Relaxed structures: Fddd Ag2SO4(001) on Fddd Ag2SeO4(001)

1 cell of Ag2SO4(001) on 1 of Ag2SeO4(001), with [100] along [100]; the film is strained by +3.2% and +2.3% in the plane and −2.8% along its normal. The learned potential PET-MAD placed the film on the substrate, for up to three pairs of terminations. DFT then relaxed up to 6 Å on each side of the interface, with the rest of the substrate held and the rest of the film rigid, and the same atoms of each slab alone.

The interface (26 Ag, 52 O, 6 S and 7 Se atoms), relaxed in r2SCAN+rVV10:
91
Lattice="5.9573 0 0 -2.9787 5.1951 0 0 0 53.76" pbc="T T F"
O 0.94 1.032 6.904
O 2.039 4.182 6.901
Se 0 0.008 7.8
Ag 2.904 1.873 7.898
Ag 0.074 3.35 7.894
O 4.977 0.986 8.745
O -2 4.221 8.742
O 2.433 1.611 10.228
O 0.542 3.586 10.23
Ag 4.515 0.735 11.091
Ag -1.539 4.465 11.088
Se 1.488 2.599 11.167
O 0.554 1.604 12.11
O 2.425 3.591 12.11
O 3.914 0.993 13.428
O -0.936 4.202 13.428
Se 2.979 0 14.385
Ag 0 1.893 14.385
Ag 2.979 3.302 14.385
O 2.043 0.993 15.341
O 0.936 4.202 15.341
O -0.554 1.604 16.66
O 3.532 3.591 16.66
Ag 1.489 0.704 17.616
Se -1.489 2.598 17.616
Ag 1.489 4.491 17.616
O 3.532 1.604 18.572
O -0.554 3.591 18.572
O 0.936 0.993 19.891
O 2.043 4.202 19.891
Se 0 0 20.847
Ag 2.979 1.893 20.847
Ag 0 3.302 20.847
O 5.022 0.993 21.803
O -2.043 4.202 21.803
O 2.425 1.604 23.122
O 0.554 3.591 23.122
Ag 4.472 0.714 24.087
Se 1.492 2.601 24.069
Ag -1.481 4.49 24.088
O 0.564 1.618 25.029
O 2.426 3.591 25.018
O 3.894 1.022 26.365
O -0.907 4.201 26.376
Se 2.982 0.02 27.319
Ag -0.016 1.914 27.332
Ag 2.986 3.319 27.324
O 2.022 0.995 28.256
O 0.967 4.257 28.269
O -0.655 1.732 29.626
O 3.675 3.547 29.602
Ag 1.499 0.727 30.506
S -1.469 2.651 30.47
Ag 1.551 4.571 30.502
O 3.602 1.823 31.334
O -0.585 3.503 31.314
O 0.878 0.946 32.729
O 2.113 4.431 32.745
S 0.008 0.098 33.588
Ag 2.991 2.034 33.575
Ag -0.011 3.361 33.575
O 5.137 0.999 34.435
O -2.136 4.404 34.442
O 2.345 1.824 35.803
O 0.654 3.585 35.804
Ag 4.477 0.805 36.653
S 1.5 2.704 36.651
Ag -1.475 4.605 36.656
O 0.659 1.819 37.498
O 2.342 3.589 37.498
O 3.83 0.987 38.873
O -0.834 4.415 38.876
S 2.987 0.105 39.721
Ag 0.01 2.006 39.716
Ag 2.981 3.399 39.718
O 2.141 0.988 40.566
O 0.854 4.421 40.569
O -0.634 1.824 41.937
O 3.632 3.585 41.938
Ag 1.45 0.784 42.843
S -1.481 2.702 42.787
Ag 1.539 4.614 42.847
O 3.615 1.832 43.628
O -0.623 3.571 43.634
O 0.907 0.951 45.139
O 2.092 4.43 45.136
Ag 3.063 1.958 45.923
Ag -0.078 3.389 45.922
S 0.009 0.092 45.994
O 5.13 1.005 46.811
O -2.135 4.376 46.814

The strained slab of Fddd Ag2SO4(001) alone (12 Ag, 24 O and 6 S atoms), relaxed in r2SCAN+rVV10:
42
Lattice="5.9573 0 0 -2.9787 5.1951 0 0 0 30.72" pbc="T T F"
O 3.664 3.612 6.733
O -0.575 1.862 6.826
S -1.443 2.797 7.611
Ag 1.497 1.733 7.705
Ag 1.768 4.732 7.652
O 3.625 1.916 8.474
O -0.577 3.655 8.464
O 0.919 0.962 9.941
O 2.104 4.495 9.946
Ag -0.009 3.426 10.743
S 0.026 0.139 10.79
Ag 3.033 2.058 10.77
O 5.167 1.052 11.639
O -2.147 4.414 11.642
O 2.352 1.839 13.001
O 0.661 3.6 13.002
S 1.507 2.72 13.848
Ag 4.484 0.821 13.851
Ag -1.468 4.62 13.854
O 0.666 1.834 14.696
O 2.349 3.604 14.696
O 3.837 1.002 16.07
O -0.827 4.43 16.074
S 2.995 0.121 16.919
Ag 0.017 2.021 16.914
Ag 2.989 3.414 16.916
O 2.148 1.003 17.763
O 0.862 4.437 17.767
O -0.626 1.839 19.135
O 3.64 3.6 19.136
Ag 1.457 0.799 20.041
S -1.474 2.717 19.984
Ag 1.547 4.629 20.044
O 3.622 1.847 20.825
O -0.615 3.586 20.831
O 0.915 0.966 22.336
O 2.099 4.446 22.334
Ag 3.071 1.973 23.121
Ag -0.071 3.405 23.119
S 0.017 0.107 23.192
O 5.137 1.02 24.009
O -2.128 4.391 24.011
